Relaxed point defects in In4Sb2S9 (P-3c1)

Each is one defect in a periodic cell, named by the atoms that it adds and removes. Nearby atoms may have rearranged, and its site needn't be the most stable one. Unless it was free, the lattice is the bulk crystal's, which may come from another functional.

Br in place of one S atom (BrIn24S53Sb12, charge +1), relaxed in r2SCAN:
90
Lattice="10.0434 5.7985 0 0 11.5971 0 0 0 18.1356" pbc="T T T"
In 6.713 15.444 0.323
In 0.009 3.878 0.38
In 3.325 9.699 0.378
S 4.337 3.77 1.319
S 0.967 9.456 1.439
S 4.334 11.857 1.413
S 1.376 1.975 1.456
S 0.958 6.023 1.479
S 7.658 5.981 1.499
S 4.73 7.81 1.499
S 7.714 9.427 1.461
S 8.042 13.555 1.49
Sb 9.912 5.8 2.62
Sb 3.344 5.889 2.703
Sb 6.698 11.616 2.679
In 3.464 2.151 3.122
In 10.039 13.543 3.33
In 6.686 7.784 3.37
S 2.272 3.96 4.523
S 5.462 5.824 4.538
S 2.288 7.646 4.542
Br 2.326 11.612 4.541
S 8.8 11.615 4.54
S 5.626 13.46 4.464
S 8.958 15.577 4.504
S 8.97 7.625 4.555
S 5.609 9.757 4.588
In 10.023 9.665 5.737
In 6.668 15.443 5.695
In 3.449 9.471 5.94
Sb 3.34 5.706 6.375
Sb 9.907 5.787 6.444
Sb 6.695 11.579 6.385
S 0.97 2.162 7.604
S 4.716 3.79 7.587
S 0.967 5.568 7.594
S 7.667 5.611 7.583
S 1.359 9.629 7.633
S 8.026 9.653 7.596
S 7.726 13.793 7.569
S 4.357 7.848 7.709
S 4.34 11.328 7.664
In 0.008 7.719 8.687
In 6.719 7.753 8.744
In 3.323 13.488 8.688
In 0.015 3.876 9.471
In 3.332 9.649 9.532
In 6.7 15.407 9.482
S 5.767 5.965 10.532
S 8.687 7.782 10.538
S 9.079 11.801 10.522
S 5.321 13.528 10.526
S 2.343 3.61 10.551
S 1.973 7.739 10.552
S 5.665 9.403 10.597
S 2.372 11.796 10.555
S 9.028 15.21 10.552
Sb 3.367 5.784 11.764
Sb 6.705 11.588 11.772
Sb 10.04 17.388 11.773
In 0.011 7.712 12.403
In 6.701 7.713 12.418
In 3.353 13.513 12.41
S 1.058 1.824 13.605
S 4.399 3.957 13.602
S 1.251 5.779 13.595
S 7.928 5.778 13.594
S 4.41 7.624 13.606
S 1.045 9.761 13.6
S 7.747 9.754 13.616
S 4.59 11.577 13.598
S 7.766 13.421 13.595
In 3.338 9.654 14.794
In 10.036 9.66 14.797
In 6.694 15.45 14.784
Sb 3.357 5.806 15.436
Sb 10.036 5.804 15.431
Sb 6.7 11.599 15.436
S 1.955 3.838 16.62
S 2.378 11.399 16.643
S 5.678 13.767 16.634
S 8.677 15.401 16.646
S 5.778 5.632 16.658
S 2.352 7.961 16.681
S 9.043 7.958 16.687
S 5.306 9.647 16.652
S 9.085 11.395 16.671
In 3.333 1.946 17.67
In 0.018 7.717 17.733
In 6.704 7.779 17.719

Br in place of one S atom (BrIn24S53Sb12, charge -1), loosely relaxed in r2SCAN:
90
Lattice="10.0434 5.7985 0 0 11.5971 0 0 0 18.1356" pbc="T T T"
In 6.665 15.433 0.348
In 0.032 3.956 0.433
In 3.306 9.743 0.377
S 4.287 3.689 1.405
S 0.965 9.534 1.423
S 7.726 9.495 1.433
S 1.349 1.98 1.468
S 1.019 6.028 1.503
S 4.315 11.845 1.462
S 8.088 13.592 1.536
S 7.575 5.943 1.56
S 4.645 7.949 1.702
Sb 3.35 5.809 2.737
Sb 10.008 5.829 2.689
Sb 6.721 11.654 2.699
In 3.358 1.978 3.281
In 0.017 7.798 3.32
In 6.728 7.784 3.411
S 2.295 3.987 4.53
S 9.019 7.717 4.548
S 2.109 11.647 4.513
S 8.808 11.661 4.531
S 5.632 13.474 4.536
S 5.461 5.843 4.607
S 2.278 7.66 4.553
S 5.641 9.818 4.59
S 8.995 15.603 4.565
In 0.001 3.943 5.739
In 6.706 3.891 5.741
In 3.326 9.71 5.713
Sb 0.008 0.046 6.352
Sb 3.372 5.81 6.377
Sb 6.683 11.604 6.364
S 1.053 2.224 7.567
S 4.724 3.852 7.615
S 0.962 5.632 7.59
S 7.684 5.62 7.601
S 4.381 7.992 7.552
S 8.054 9.645 7.608
S 1.375 9.666 7.589
S 4.319 11.408 7.579
S 7.724 13.816 7.572
In 3.369 1.95 8.678
In 6.695 7.736 8.671
In 0.005 7.766 8.658
In 0.035 3.911 9.418
In 3.373 9.66 9.426
In 6.711 15.463 9.451
S 2.334 3.648 10.543
S 5.759 6.004 10.509
S 2.003 7.765 10.502
S 8.733 7.783 10.51
S 5.674 9.379 10.545
S 2.424 11.83 10.474
S 9.066 11.823 10.49
S 5.376 13.542 10.534
S 9.044 15.245 10.517
Sb 0.019 0.069 11.679
Sb 3.354 5.801 11.774
Sb 6.703 11.573 11.78
In 10.006 13.53 12.319
In 6.752 7.66 12.396
In 3.372 13.49 12.376
S 1.083 1.804 13.543
S 7.975 5.633 13.48
S 1.274 5.883 13.538
S 1.166 9.721 13.544
S 4.373 3.914 13.593
S 4.471 7.577 13.631
S 7.795 9.669 13.628
S 4.608 11.533 13.568
S 7.766 13.347 13.561
In 0.108 3.932 14.639
In 6.633 15.372 14.792
In 3.421 9.608 14.853
Sb 0.021 11.283 15.24
Sb 3.408 5.813 15.475
Sb 6.726 11.559 15.456
S 8.659 15.311 16.516
S 1.858 3.766 16.621
S 2.362 11.362 16.628
S 9.1 11.378 16.625
S 5.685 5.653 16.679
Br 8.878 7.779 16.716
S 2.398 7.897 16.729
S 5.319 9.622 16.684
S 5.674 13.657 16.705
In 3.304 1.912 17.72
In 0.007 7.718 17.757
In 6.437 7.701 18.006

Br in place of one S atom (BrIn24S53Sb12, atomic moments summing to 0.6 μB), relaxed in r2SCAN:
90
Lattice="10.0434 5.7985 0 0 11.5971 0 0 0 18.1356" pbc="T T T"
In 3.297 9.733 0.388
In 6.666 15.435 0.378
In 0.03 3.962 0.462
S 4.309 3.666 1.429
S 0.968 9.499 1.441
S 1.348 1.983 1.466
S 1.004 6.046 1.499
S 7.58 5.964 1.534
S 7.723 9.455 1.458
S 4.305 11.837 1.462
S 8.08 13.576 1.504
S 4.641 7.911 1.669
Sb 10.021 5.819 2.696
Sb 6.709 11.626 2.703
Sb 3.354 5.802 2.751
In 3.356 1.961 3.301
In 0.009 7.777 3.332
In 6.722 7.769 3.411
S 2.292 3.973 4.541
S 9.012 7.679 4.549
S 2.103 11.629 4.512
S 8.805 11.636 4.528
S 5.641 13.451 4.534
S 8.986 15.589 4.549
S 5.461 5.833 4.589
S 2.281 7.644 4.555
S 5.639 9.804 4.577
In 6.699 3.878 5.741
In 3.328 9.695 5.725
In 10.041 9.714 5.744
Sb 0 0.026 6.37
Sb 3.36 5.804 6.393
Sb 6.686 11.601 6.377
S 1.038 2.203 7.578
S 4.719 3.843 7.617
S 0.966 5.615 7.598
S 7.675 5.611 7.602
S 4.376 7.985 7.567
S 8.059 9.64 7.614
S 1.373 9.654 7.598
S 4.318 11.4 7.591
S 7.721 13.802 7.578
In 3.361 1.942 8.68
In 6.694 7.734 8.674
In 0.005 7.754 8.662
In 0.031 3.897 9.434
In 3.368 9.659 9.437
In 6.702 15.461 9.449
S 5.758 6.005 10.521
S 1.999 7.766 10.517
S 8.719 7.775 10.523
S 2.411 11.821 10.496
S 9.066 11.819 10.499
S 5.363 13.543 10.543
S 9.039 15.242 10.524
S 2.341 3.644 10.553
S 5.678 9.39 10.558
Sb 0.017 0.055 11.677
Sb 3.368 5.807 11.765
Sb 6.701 11.581 11.774
In 10.008 13.531 12.33
In 6.744 7.679 12.408
In 3.366 13.505 12.392
S 7.963 5.662 13.517
S 1.074 1.818 13.564
S 4.382 3.935 13.609
S 1.273 5.881 13.556
S 4.466 7.592 13.641
S 1.151 9.733 13.568
S 7.792 9.699 13.637
S 4.609 11.553 13.589
S 7.769 13.373 13.585
In 0.104 3.941 14.66
In 6.653 15.392 14.795
In 3.424 9.621 14.856
Sb 0.046 11.323 15.257
Sb 3.385 5.805 15.466
Sb 6.723 11.568 15.451
S 1.882 3.787 16.636
S 2.382 11.372 16.633
S 9.107 11.364 16.645
S 8.67 15.345 16.564
S 5.696 5.618 16.687
Br 8.883 7.818 16.703
S 2.38 7.923 16.72
S 5.33 9.623 16.702
S 5.683 13.703 16.691
In 3.322 1.925 17.726
In 0.006 7.716 17.747
In 6.442 7.69 17.979

Br in place of one S atom (BrIn24S53Sb12, charge +1), relaxed in HSE06:
90
Lattice="10.0434 5.7985 0 0 11.5971 0 0 0 18.1356" pbc="T T T"
In 6.687 15.44 0.314
In 0.009 3.883 0.418
In 3.319 9.741 0.367
S 4.323 3.792 1.264
S 1.383 1.985 1.44
S 7.699 9.385 1.426
S 0.93 9.459 1.398
S 4.34 11.894 1.378
S 7.66 5.94 1.544
S 0.96 6.071 1.454
S 7.998 13.546 1.51
S 4.714 7.863 1.569
Sb 9.892 5.737 2.625
Sb 3.376 6.002 2.73
Sb 6.664 11.736 2.684
In 3.434 2.201 3.072
In 10.038 13.512 3.311
In 6.723 7.831 3.403
S 5.607 13.465 4.372
S 5.457 5.833 4.542
S 2.288 7.643 4.477
Br 2.359 11.616 4.546
S 8.989 15.576 4.478
S 2.271 3.973 4.579
S 8.997 7.627 4.571
S 8.772 11.623 4.554
S 5.593 9.76 4.681
In 10.018 9.688 5.743
In 6.697 15.406 5.653
In 3.412 9.436 5.982
Sb 3.343 5.599 6.371
Sb 9.893 5.841 6.444
Sb 6.646 11.459 6.389
S 4.682 3.738 7.514
S 7.667 5.652 7.54
S 0.916 2.163 7.645
S 0.967 5.517 7.617
S 1.351 9.624 7.645
S 7.977 9.667 7.571
S 7.706 13.847 7.6
S 4.332 11.292 7.704
S 4.333 7.839 7.763
In 0.002 7.713 8.656
In 3.302 13.447 8.698
In 6.688 7.761 8.753
In 0.029 3.879 9.527
In 3.322 9.6 9.546
In 6.734 15.377 9.489
S 5.784 5.928 10.505
S 8.667 7.782 10.515
S 9.07 11.814 10.505
S 5.315 13.521 10.529
S 2.362 3.586 10.566
S 1.968 7.686 10.55
S 5.656 9.386 10.64
S 2.378 11.763 10.58
S 9.063 15.206 10.58
Sb 3.392 5.762 11.77
Sb 0.008 11.543 11.788
Sb 6.701 11.576 11.785
In 0.03 7.693 12.387
In 6.728 7.717 12.412
In 3.357 13.508 12.418
S 1.06 1.801 13.638
S 4.409 3.968 13.61
S 1.293 5.78 13.592
S 7.942 5.781 13.594
S 4.416 7.605 13.6
S 1.048 9.773 13.569
S 7.765 9.772 13.617
S 4.619 11.581 13.587
S 7.775 13.394 13.597
In 0.016 3.87 14.809
In 3.351 9.658 14.78
In 6.717 15.448 14.788
Sb 0.008 0.039 15.436
Sb 3.378 5.82 15.43
Sb 6.707 11.61 15.427
S 1.942 3.884 16.622
S 2.393 11.429 16.615
S 5.676 13.78 16.595
S 5.793 5.666 16.676
S 2.371 7.981 16.659
S 9.083 7.952 16.664
S 5.3 9.65 16.652
S 9.072 11.385 16.677
S 8.66 15.396 16.669
In 3.325 1.996 17.664
In 0.034 7.709 17.687
In 6.737 7.806 17.706

Br in place of one S atom (BrIn24S53Sb12, atomic moments summing to 0.7 μB), relaxed in HSE06:
90
Lattice="10.0434 5.7985 0 0 11.5971 0 0 0 18.1356" pbc="T T T"
In 6.725 15.43 0.343
In 0.005 3.866 0.359
In 3.331 9.703 0.402
S 4.335 3.702 1.243
S 1.346 1.974 1.432
S 0.955 6.002 1.447
S 7.704 9.419 1.433
S 0.961 9.48 1.401
S 4.347 11.828 1.397
S 8.091 13.566 1.437
S 7.677 5.982 1.519
S 4.725 7.814 1.535
Sb 9.927 5.84 2.635
Sb 3.276 5.929 2.743
Sb 6.714 11.592 2.716
In 3.475 2.16 3.096
In 10.012 13.548 3.289
In 6.701 7.806 3.38
S 2.27 7.615 4.401
S 5.652 13.458 4.438
S 2.295 3.99 4.543
S 8.972 7.621 4.535
S 5.663 9.849 4.52
S 8.781 11.628 4.54
Br 2.349 11.737 4.539
S 8.972 15.591 4.536
S 5.447 5.848 4.582
In 10.024 9.662 5.72
In 6.673 15.43 5.682
In 3.434 9.482 5.949
Sb 3.355 5.706 6.372
Sb 6.643 11.544 6.375
Sb 9.928 17.317 6.475
S 0.957 2.175 7.625
S 4.692 3.829 7.56
S 0.939 5.564 7.587
S 7.704 5.598 7.587
S 7.993 9.657 7.558
S 7.659 13.809 7.616
S 1.247 9.617 7.702
S 4.353 11.356 7.741
S 4.39 7.835 7.768
In 3.311 1.912 8.692
In 9.985 13.495 8.707
In 6.735 7.755 8.761
In 0.026 3.878 9.448
In 3.327 9.634 9.522
In 6.704 15.388 9.514
S 5.785 5.947 10.547
S 8.689 7.787 10.529
S 9.081 11.784 10.528
S 5.296 13.531 10.546
S 2.348 3.615 10.562
S 1.979 7.718 10.565
S 5.656 9.396 10.649
S 2.362 11.785 10.578
S 9.015 15.183 10.622
Sb 3.375 5.787 11.767
Sb 0.019 11.57 11.777
Sb 6.683 11.556 11.787
In 0.016 7.701 12.411
In 6.713 7.703 12.427
In 3.355 13.523 12.413
S 1.054 1.808 13.591
S 4.399 3.97 13.62
S 1.276 5.779 13.592
S 7.939 5.782 13.612
S 4.408 7.607 13.616
S 1.044 9.777 13.596
S 7.76 9.76 13.586
S 4.609 11.586 13.589
S 7.763 13.396 13.62
In 0.002 3.857 14.788
In 3.35 9.657 14.804
In 6.7 15.454 14.786
Sb 3.357 5.798 15.443
Sb 10.031 5.812 15.437
Sb 6.726 11.62 15.432
S 1.959 3.813 16.586
S 2.383 11.4 16.628
S 9.1 11.412 16.639
S 5.717 13.75 16.597
S 8.674 15.429 16.623
S 5.765 5.62 16.688
S 2.359 7.964 16.674
S 9.019 7.962 16.658
S 5.29 9.652 16.657
In 0.023 7.742 17.733
In 6.675 7.788 17.723
In 3.364 13.525 17.677

One interstitial H atom (HIn24S54Sb12, charge +1), loosely relaxed in r2SCAN:
91
Lattice="10.0434 5.7985 0 0 11.5971 0 0 0 18.1356" pbc="T T T"
In 6.718 15.43 0.332
In 3.325 9.661 0.364
In 10.04 9.681 0.372
S 1.347 1.962 1.442
S 4.349 3.706 1.367
S 0.974 9.453 1.44
S 4.312 11.807 1.43
S 0.964 6.006 1.474
S 7.695 5.976 1.509
S 4.742 7.77 1.481
S 7.704 9.427 1.453
S 8.056 13.554 1.489
Sb 9.924 5.819 2.637
Sb 3.353 5.834 2.697
Sb 6.7 11.603 2.69
In 3.412 2.039 3.151
In 0.006 7.739 3.323
In 6.677 7.777 3.356
S 2.293 3.944 4.523
S 5.462 5.813 4.533
S 8.966 7.623 4.537
S 2.299 7.666 4.515
S 8.808 11.609 4.539
S 5.623 13.437 4.488
S 8.956 15.573 4.522
S 5.622 9.769 4.565
S 2.323 11.697 4.653
In 0.002 3.864 5.73
H 2.57 12.477 5.739
In 6.656 15.433 5.703
In 3.406 9.569 5.859
Sb 3.344 5.754 6.372
Sb 9.9 5.758 6.417
Sb 6.698 11.591 6.383
S 1.002 2.151 7.588
S 4.708 3.821 7.597
S 0.971 5.573 7.596
S 7.647 5.607 7.575
S 4.357 7.911 7.648
S 1.349 9.633 7.618
S 8.05 9.644 7.591
S 7.717 13.788 7.579
S 4.345 11.366 7.672
In 3.337 1.926 8.733
In 0.006 7.716 8.685
In 6.707 7.763 8.722
In 0.007 3.871 9.455
In 3.333 9.657 9.503
In 6.698 15.429 9.479
S 5.752 5.988 10.515
S 1.98 7.746 10.543
S 8.688 7.77 10.523
S 9.084 11.802 10.527
S 5.327 13.554 10.547
S 9.029 15.213 10.545
S 2.322 3.612 10.568
S 5.665 9.409 10.579
S 2.379 11.796 10.558
Sb 3.364 5.794 11.765
Sb 6.708 11.59 11.766
Sb 10.042 17.388 11.764
In 0.011 7.716 12.4
In 6.703 7.714 12.401
In 3.351 13.517 12.423
S 1.054 1.821 13.607
S 4.402 3.963 13.61
S 1.259 5.786 13.603
S 7.926 5.781 13.589
S 4.413 7.62 13.601
S 1.044 9.762 13.6
S 7.75 9.755 13.602
S 4.592 11.577 13.594
S 7.764 13.419 13.595
In 3.338 9.652 14.785
In 10.038 9.661 14.794
In 6.698 15.453 14.79
Sb 3.355 5.795 15.441
Sb 10.038 5.8 15.432
Sb 6.698 11.598 15.427
S 1.964 3.829 16.627
S 5.304 9.642 16.642
S 2.379 11.391 16.639
S 5.677 13.756 16.642
S 8.677 15.396 16.643
S 5.777 5.613 16.687
S 2.342 7.956 16.671
S 9.038 7.962 16.679
S 9.085 11.396 16.663
In 3.336 1.928 17.684
In 0.015 7.715 17.742
In 6.7 7.78 17.708

One interstitial H atom (HIn24S54Sb12, charge -1), loosely relaxed in r2SCAN:
91
Lattice="10.0434 5.7985 0 0 11.5971 0 0 0 18.1356" pbc="T T T"
In 3.381 9.698 0.337
In 10.01 9.685 0.347
In 6.705 15.416 0.341
S 1.398 2.019 1.468
S 4.398 3.647 1.479
S 0.957 5.97 1.488
S 7.611 5.984 1.466
S 4.708 7.81 1.509
S 1.044 9.401 1.452
S 7.682 9.458 1.46
S 4.342 11.814 1.483
S 8.073 13.538 1.502
Sb 0.007 11.59 2.606
Sb 3.363 5.808 2.728
Sb 6.7 11.601 2.704
In 0.002 7.735 3.339
In 6.715 7.76 3.339
In 3.362 13.531 3.335
S 2.316 3.968 4.537
S 5.465 5.843 4.546
S 2.288 7.627 4.532
S 9.029 7.654 4.471
S 2.111 11.587 4.489
S 5.648 13.449 4.546
S 8.969 15.591 4.473
S 5.63 9.768 4.554
S 8.825 11.614 4.563
In 0.017 3.883 5.735
In 6.693 3.894 5.733
In 3.337 9.667 5.74
Sb 10.04 5.814 6.329
Sb 3.346 5.806 6.424
Sb 6.693 11.604 6.373
S 1.023 2.179 7.552
S 4.711 3.838 7.609
S 0.975 5.598 7.617
S 7.67 5.599 7.58
S 4.366 7.983 7.594
S 1.359 9.65 7.58
S 8.058 9.623 7.577
S 4.307 11.406 7.581
S 7.739 13.79 7.557
In 3.335 1.926 8.706
In 6.711 7.729 8.702
In 0.006 7.755 8.705
In 10 9.631 9.46
In 3.334 9.721 9.462
In 6.738 15.454 9.454
S 2.305 3.636 10.527
S 5.721 5.989 10.5
S 8.683 7.73 10.53
S 2 7.778 10.513
S 5.657 9.419 10.531
S 2.348 11.819 10.523
S 9.078 11.795 10.506
S 5.34 13.574 10.514
S 9.035 15.234 10.561
Sb 3.351 5.801 11.733
Sb 6.694 11.592 11.733
Sb 10.04 17.382 12.101
In 3.321 1.926 12.351
In 0.006 7.738 12.358
In 6.71 7.701 12.351
S 4.585 11.568 13.546
S 4.396 3.971 13.572
S 1.239 5.782 13.559
S 4.399 7.63 13.562
S 7.751 9.772 13.564
S 7.731 13.414 13.56
S 1.182 1.768 13.705
S 7.911 5.91 13.693
S 0.925 9.684 13.717
In 0.025 3.822 14.697
In 6.701 3.889 14.711
In 3.289 9.655 14.701
Sb 3.346 5.802 15.411
Sb 6.688 11.585 15.409
Sb 10.04 5.796 16.251
S 1.968 3.846 16.63
S 5.731 5.584 16.649
S 8.938 8.121 16.648
S 5.323 9.576 16.587
S 2.583 11.434 16.635
S 9.1 11.412 16.604
S 5.655 13.76 16.621
S 8.574 15.232 16.63
S 2.341 7.97 16.662
In 3.384 2.009 17.768
In 0.032 7.666 17.765
In 6.633 7.721 17.773
H 10.037 17.368 18.012
